Relaxed structures: GaAs0.1875Sb0.8125/AlAs on In0.36Ga0.64As(110)

Each layer is strained to the substrate's lattice, and an alloy is one quasirandom cell.

Bulk GaAs0.1875Sb0.8125, strained in its (110) plane (3 As, 16 Ga and 13 Sb atoms), relaxed in r2SCAN+rVV10:
32
Lattice="8.2137 0 0 0 11.616 0 0 0 8.7239" pbc="T T T"
Ga 4.112 0.001 1.101
As 2.005 4.338 1.131
Sb 6.179 4.329 1.12
Ga 4.001 5.733 1.111
Sb 2.018 10.137 1.122
Sb 6.202 10.129 1.124
Ga 0 0.113 1.198
Ga 0.075 5.833 1.188
Ga 1.975 2.937 3.178
Sb 4.096 1.445 3.252
As 0.026 1.468 3.252
Ga 6.255 2.857 3.266
As 0.021 7.21 3.252
Sb 4.094 7.201 3.26
Ga 6.257 8.633 3.258
Ga 1.965 8.66 3.269
Ga 0.019 0.135 5.34
Ga 0.015 5.911 5.343
Ga 4.094 0.031 5.437
Sb 2.021 4.309 5.434
Sb 6.198 4.331 5.417
Ga 4.099 5.811 5.447
Sb 2.019 10.136 5.416
Sb 6.198 10.141 5.418
Sb 0.015 1.428 7.648
Sb 4.085 1.459 7.65
Ga 6.184 2.96 7.632
Sb 0.017 7.186 7.642
Ga 6.189 8.741 7.643
Ga 2.024 8.77 7.631
Ga 2.018 3.033 7.749
Sb 4.089 7.217 7.654

Bulk AlAs, strained in its (110) plane (AlAs), relaxed in r2SCAN+rVV10:
{"group": "Imm2", "cell": {"a": 3.952, "b": 4.107, "c": 5.808}, "sites": [["Al", "2a", 0, 0, 0.2524], ["As", "2b", 0, 0.5, 0.4976]]}

A superlattice of the two layers (32 Al, 38 As, 32 Ga and 26 Sb atoms), relaxed in r2SCAN:
128
Lattice="8.2137 0 0 0 11.616 0 0 0 33.2561" pbc="T T T"
Ga 4.11 0.053 1.032
Ga 4.008 5.78 1.043
Ga 0 0.179 1.125
Sb 6.187 4.349 1.089
As 2.007 4.358 1.09
Ga 0.076 5.891 1.12
Sb 2.013 10.161 1.082
Sb 6.204 10.158 1.092
As 0.025 1.51 3.208
Sb 4.096 1.48 3.208
Ga 1.977 2.988 3.159
Sb 4.092 7.242 3.212
As 0.022 7.256 3.207
Ga 6.255 8.688 3.244
Ga 6.253 2.908 3.256
Ga 1.966 8.718 3.252
Ga 0.017 0.18 5.302
Ga 0.012 5.956 5.303
Ga 4.092 0.076 5.405
Sb 2.019 4.353 5.412
Sb 6.195 4.375 5.409
Ga 4.096 5.859 5.41
Sb 2.017 10.178 5.408
Sb 6.197 10.184 5.406
Sb 0.012 1.467 7.616
Sb 4.084 1.502 7.621
Ga 6.184 3.004 7.626
Sb 0.017 7.227 7.609
Sb 4.088 7.265 7.622
Ga 2.021 8.817 7.628
Ga 6.192 8.785 7.63
Ga 2.014 3.073 7.725
Ga 4.111 0.046 9.798
As 2.007 4.384 9.825
Sb 6.178 4.371 9.843
Ga 4.001 5.78 9.801
Sb 2.017 10.178 9.85
Sb 6.199 10.169 9.837
Ga 8.211 0.154 9.893
Ga 0.075 5.875 9.881
As 0.026 1.521 11.937
Sb 4.092 1.492 11.949
Ga 1.975 2.991 11.875
As 0.022 7.252 11.944
Ga 6.252 2.907 12.002
Sb 4.09 7.237 11.96
Ga 1.964 8.705 12.008
Ga 6.254 8.667 11.973
Ga 0.01 0.191 14.016
Ga 0.007 5.98 14.044
Ga 4.097 0.059 14.117
Sb 2.011 4.358 14.133
Ga 4.102 5.852 14.148
Sb 6.204 10.181 14.127
Sb 6.205 4.369 14.175
Sb 2.008 10.175 14.172
Sb 4.11 1.446 16.344
Sb 8.21 1.428 16.337
Sb 4.11 7.271 16.348
Sb 8.211 7.252 16.341
Ga 2.038 3.008 16.401
Ga 6.175 3.015 16.423
Ga 2.038 8.831 16.429
Ga 6.176 8.844 16.402
As 2.059 4.343 18.47
As 6.157 4.342 18.487
Al 4.11 5.731 18.507
Al 8.213 5.712 18.501
As 2.059 10.153 18.493
As 6.157 10.15 18.483
Al 0 11.518 18.506
Al 4.109 11.537 18.511
As 0.001 1.43 20.44
Al 2.055 2.838 20.426
Al 6.16 2.836 20.433
As 0.001 7.234 20.44
Al 2.055 8.641 20.435
Al 6.16 8.642 20.431
As 4.108 1.43 20.453
As 4.107 7.235 20.454
As 2.054 4.328 22.403
As 6.162 4.329 22.402
Al 4.108 5.749 22.42
Al 0.001 5.751 22.415
As 2.053 10.137 22.402
As 6.162 10.137 22.402
Al 0.002 11.562 22.415
Al 4.107 11.559 22.419
As 0.001 1.428 24.391
As 4.107 1.428 24.391
Al 2.054 2.853 24.387
Al 6.162 2.851 24.378
As 0.001 7.233 24.39
As 4.107 7.234 24.391
Al 2.054 8.658 24.377
Al 6.162 8.658 24.38
As 6.162 4.331 26.349
As 2.053 10.14 26.347
As 2.053 4.329 26.37
Al 0.001 5.757 26.371
Al 4.108 5.754 26.366
As 6.162 10.141 26.353
Al 0.001 11.564 26.369
Al 4.107 11.562 26.363
As 4.11 1.422 28.341
Al 2.055 2.841 28.346
Al 6.161 2.846 28.317
As 4.11 7.241 28.338
Al 2.054 8.659 28.316
Al 6.161 8.668 28.331
As 8.212 1.42 28.356
As 8.212 7.238 28.35
As 2.059 4.333 30.314
As 6.156 4.335 30.274
Al 0.004 5.731 30.316
Al 4.104 5.748 30.305
As 2.058 10.143 30.28
As 6.156 10.142 30.314
Al 0.008 11.552 30.341
Al 4.099 11.568 30.327
Al 6.168 2.814 32.205
Al 2.045 8.613 32.199
Al 6.171 8.587 32.231
As 0.02 1.47 32.285
As 4.085 1.471 32.278
Al 2.041 2.905 32.323
As 0.017 7.211 32.282
As 4.09 7.213 32.28
